Relaxed point defects in Hf2Si (I4/mcm)

Each is one defect in a periodic cell, named by the atoms that it adds and removes. Nearby atoms may have rearranged, and its site needn't be the most stable one. Unless it was free, the lattice is the bulk crystal's, which may come from another functional.

One interstitial O atom (Hf32OSi16), relaxed in r2SCAN with the lattice free:
49
Lattice="0 0 10.3671 6.5808 -6.5808 -5.1835 6.5808 6.5808 5.1835" pbc="T T T"
Hf 7.617 -4.338 -2.616
Si 3.298 -3.297 -1.311
Hf 5.557 -4.331 -0.027
Hf 7.585 -2.303 0.012
Hf 4.331 -1.036 -0.02
Hf 10.958 -1.088 0.053
Si 3.298 -3.285 1.276
Si 0.022 -0.009 1.286
Si 6.574 -0.009 1.286
Hf 8.85 -1.038 2.546
Hf 10.907 1.019 2.546
Hf 7.626 -4.329 2.568
Hf 5.559 -2.261 2.568
Hf 2.271 -1.043 2.581
Hf 4.324 1.024 2.581
Hf 7.619 2.25 2.588
Si 3.298 -3.288 3.872
Si 0.01 -0.009 3.872
Si 6.585 -0.009 3.872
Si 3.298 3.269 3.872
Hf 5.591 -4.297 5.195
Hf 7.619 -2.269 5.157
Hf 4.324 -1.043 5.163
Hf 10.907 -1.038 5.199
Hf 2.271 1.024 5.163
Hf 8.85 1.019 5.199
Hf 5.559 2.243 5.177
Hf 7.626 4.31 5.177
Si 3.298 -3.285 6.469
Si 0.022 -0.009 6.459
Si 6.574 -0.009 6.459
Si 3.298 3.267 6.469
Hf 8.799 -1.088 7.692
Hf 10.958 1.07 7.692
Hf 7.585 2.284 7.733
Hf 5.55 -2.27 7.751
Hf 2.264 -1.036 7.765
Hf 4.331 1.017 7.765
Hf 5.557 4.312 7.772
Si 0.019 -0.009 9.056
Si 6.576 -0.009 9.056
O 9.878 -0.009 9.056
Si 3.298 3.278 9.056
Hf 2.264 1.017 10.347
Hf 8.799 1.07 10.42
Hf 5.55 2.252 10.361
Hf 7.617 4.319 10.361
Si 3.298 3.267 11.643
Hf 5.591 4.278 12.917
